Relaxed surfaces of Si3Mn2Fe7 (Cmcm)

Miller indices refer to the conventional cell with roughly a = 15.2 Å, b = 8.8 Å, c = 4.1 Å. A slab's termination, or an adsorbate's site, needn't be the most stable one. Unless it was free, the lattice is the bulk crystal's, which may come from another functional.

A (310) slab (42 Fe, 12 Mn and 18 Si atoms, net moment 138.1 μB), relaxed in r2SCAN:
72
Lattice="4.1823 0 0 0 15.4541 0 0 0 25.8875" pbc="T T F"
Si 3.137 1.725 7.336
Si 3.137 6.94 7.287
Si 3.137 12.154 7.289
Fe 3.137 4.268 7.523
Fe 3.137 9.471 7.5
Mn 1.046 10.88 7.623
Fe 3.137 14.665 7.553
Mn 1.046 5.688 7.657
Fe 1.046 0.514 7.833
Fe 1.046 2.963 7.778
Fe 1.046 8.189 7.791
Fe 1.046 13.379 7.807
Fe 3.137 10.778 9.549
Fe 3.137 0.458 9.598
Mn 3.137 2.958 9.595
Fe 3.137 5.603 9.595
Mn 3.137 8.11 9.566
Fe 3.137 13.287 9.57
Fe 1.046 4.321 9.806
Fe 1.046 9.494 9.805
Si 1.046 12.037 9.939
Fe 1.046 14.618 9.857
Si 1.046 1.742 9.99
Si 1.046 6.881 9.961
Si 3.137 9.428 11.637
Si 3.137 14.585 11.646
Si 3.137 4.297 11.666
Fe 3.137 11.993 11.747
Fe 3.137 1.706 11.786
Fe 3.137 6.858 11.819
Fe 1.046 0.41 12.027
Mn 1.046 3.071 12.035
Fe 1.046 5.545 11.968
Fe 1.046 8.229 11.982
Fe 1.046 10.694 11.988
Mn 1.046 13.357 12.041
Mn 3.137 0.309 13.847
Fe 3.137 2.972 13.899
Fe 3.137 5.436 13.905
Fe 3.137 8.12 13.92
Mn 3.137 10.595 13.853
Fe 3.137 13.256 13.86
Fe 1.046 1.673 14.14
Fe 1.046 6.807 14.068
Fe 1.046 11.959 14.101
Si 1.046 9.369 14.221
Si 1.046 14.534 14.241
Si 1.046 4.238 14.251
Si 3.137 1.628 15.948
Si 3.137 6.784 15.926
Si 3.137 11.923 15.898
Fe 3.137 14.501 16.031
Fe 3.137 4.171 16.083
Fe 3.137 9.345 16.082
Fe 1.046 0.379 16.318
Fe 1.046 2.887 16.339
Mn 1.046 5.555 16.321
Fe 1.046 8.063 16.293
Mn 1.046 10.707 16.293
Fe 1.046 13.208 16.289
Fe 3.137 0.287 18.08
Fe 3.137 5.477 18.097
Fe 3.137 10.702 18.11
Fe 3.137 13.152 18.055
Mn 3.137 7.977 18.231
Mn 3.137 2.786 18.264
Fe 1.046 14.455 18.334
Fe 1.046 4.195 18.388
Fe 1.046 9.398 18.365
Si 1.046 1.511 18.599
Si 1.046 6.725 18.601
Si 1.046 11.94 18.551

A (110) slab (28 Fe, 8 Mn and 12 Si atoms, net moment 99.4 μB), relaxed in r2SCAN:
48
Lattice="4.1823 0 0 0 8.7134 0 0 0 29.9413" pbc="T T F"
Mn 1.046 0.505 6.988
Fe 1.046 4.771 7.358
Si 3.137 5.575 8.331
Si 1.046 2.619 8.354
Fe 3.137 1.047 8.458
Fe 1.046 7.016 8.458
Fe 1.046 0.531 9.646
Fe 3.137 3.186 9.583
Fe 1.046 4.891 9.691
Mn 3.137 7.547 9.816
Si 3.137 1.078 10.971
Fe 1.046 2.798 10.99
Si 1.046 6.946 11.038
Fe 3.137 5.148 11.054
Mn 1.046 0.476 12.228
Fe 3.137 3.004 12.42
Fe 1.046 4.898 12.381
Fe 3.137 7.343 12.355
Si 1.046 2.565 13.634
Fe 3.137 0.758 13.667
Si 3.137 5.248 13.654
Fe 1.046 7.079 13.653
Fe 3.137 2.93 14.938
Mn 1.046 4.796 14.895
Fe 1.046 0.475 15.004
Mn 3.137 7.323 15.047
Si 3.137 0.84 16.307
Fe 1.046 2.647 16.274
Fe 3.137 5.04 16.288
Si 1.046 6.871 16.288
Fe 1.046 0.401 17.522
Fe 1.046 4.776 17.586
Fe 3.137 7.221 17.561
Mn 3.137 2.929 17.713
Si 3.137 5.172 18.904
Fe 1.046 6.971 18.888
Fe 3.137 0.607 18.952
Si 1.046 2.327 18.97
Mn 1.046 4.572 20.125
Fe 3.137 2.874 20.296
Fe 3.137 7.228 20.25
Fe 1.046 0.219 20.358
Fe 1.046 2.358 21.483
Fe 3.137 5.103 21.484
Si 3.137 0.786 21.588
Si 1.046 6.544 21.61
Fe 3.137 7.347 22.583
Mn 3.137 2.9 22.953
